Relaxed surfaces of Hf3UC4 (C2/m)

Miller indices refer to the conventional cell with roughly a = 9.4 Å, b = 9.4 Å, c = 14.3 Å, beta = 90.0°. A slab's termination, or an adsorbate's site, needn't be the most stable one. Unless it was free, the lattice is the bulk crystal's, which may come from another functional.

A (001) slab (24 C, 18 Hf and 6 U atoms), relaxed in RPBE:
48
Lattice="6.7249 0 0 -0.0068 6.7249 0 0 0 27.2965" pbc="T T F"
U 4.215 0.853 7.727
U 0.849 4.216 7.727
U 4.211 4.216 7.75
C 2.512 2.514 7.852
C 5.916 2.513 7.852
C 2.507 5.918 7.852
C 5.912 5.918 7.852
Hf 0.853 0.854 8.024
C 4.214 0.854 10.06
C 0.85 4.215 10.06
C 4.211 4.215 10.05
C 0.853 0.854 10.182
Hf 2.528 2.53 10.224
Hf 5.899 2.53 10.223
Hf 2.524 5.901 10.223
Hf 5.895 5.901 10.221
Hf 0.852 0.853 12.507
Hf 4.215 0.853 12.506
C 2.536 2.538 12.482
C 5.891 2.538 12.483
Hf 0.849 4.216 12.506
Hf 4.212 4.216 12.505
C 2.532 5.893 12.483
C 5.887 5.893 12.473
C 0.856 0.857 14.824
C 4.211 0.857 14.813
Hf 2.532 2.534 14.791
Hf 5.895 2.534 14.791
C 0.853 4.212 14.813
C 4.208 4.212 14.814
Hf 2.528 5.897 14.791
Hf 5.892 5.897 14.79
Hf 0.848 0.849 17.075
Hf 4.219 0.849 17.074
Hf 0.845 4.22 17.074
Hf 4.216 4.22 17.072
C 5.891 5.897 17.114
C 2.532 2.535 17.246
C 5.894 2.535 17.237
C 2.529 5.897 17.237
Hf 5.891 5.897 19.272
C 0.832 0.833 19.445
C 4.236 0.832 19.445
C 0.828 4.237 19.445
C 4.232 4.236 19.444
U 2.532 2.535 19.547
U 5.894 2.535 19.569
U 2.529 5.897 19.569

A (001) slab with N added as an adsorbate (24 C, 18 Hf, 1 N and 6 U atoms), relaxed in RPBE with the first 32 atoms held:
49
Lattice="6.7249 0 0 -0.0068 6.7249 0 0 0 27.2965" pbc="T T F"
U 4.215 0.853 6.477
U 0.849 4.216 6.477
U 4.211 4.216 6.5
C 2.512 2.514 6.602
C 5.916 2.513 6.602
C 2.507 5.918 6.602
C 5.912 5.918 6.602
Hf 0.853 0.854 6.774
C 4.214 0.854 8.81
C 0.85 4.215 8.81
C 4.211 4.215 8.8
C 0.853 0.854 8.932
Hf 2.528 2.53 8.974
Hf 5.899 2.53 8.973
Hf 2.524 5.901 8.973
Hf 5.895 5.901 8.971
C 2.536 2.538 11.232
C 5.891 2.538 11.233
C 2.532 5.893 11.233
C 5.887 5.893 11.223
Hf 0.852 0.853 11.257
Hf 4.215 0.853 11.256
Hf 0.849 4.216 11.256
Hf 4.212 4.216 11.255
Hf 2.532 2.534 13.541
Hf 5.895 2.534 13.541
Hf 2.528 5.897 13.541
Hf 5.892 5.897 13.54
C 0.856 0.857 13.574
C 4.211 0.857 13.563
C 0.853 4.212 13.563
C 4.208 4.212 13.564
Hf 0.86 0.861 15.826
Hf 4.215 0.85 15.824
Hf 0.846 4.216 15.824
Hf 4.202 4.207 15.854
C 5.898 5.904 15.867
C 2.525 2.527 15.968
C 5.898 2.535 15.991
C 2.529 5.901 15.991
Hf 5.935 5.941 18.009
C 4.317 4.321 18.127
C 4.243 0.819 18.197
C 0.851 0.851 18.188
C 0.815 4.244 18.197
U 5.88 2.545 18.339
U 2.553 2.555 18.314
U 2.539 5.883 18.339
N 3.917 3.921 19.403
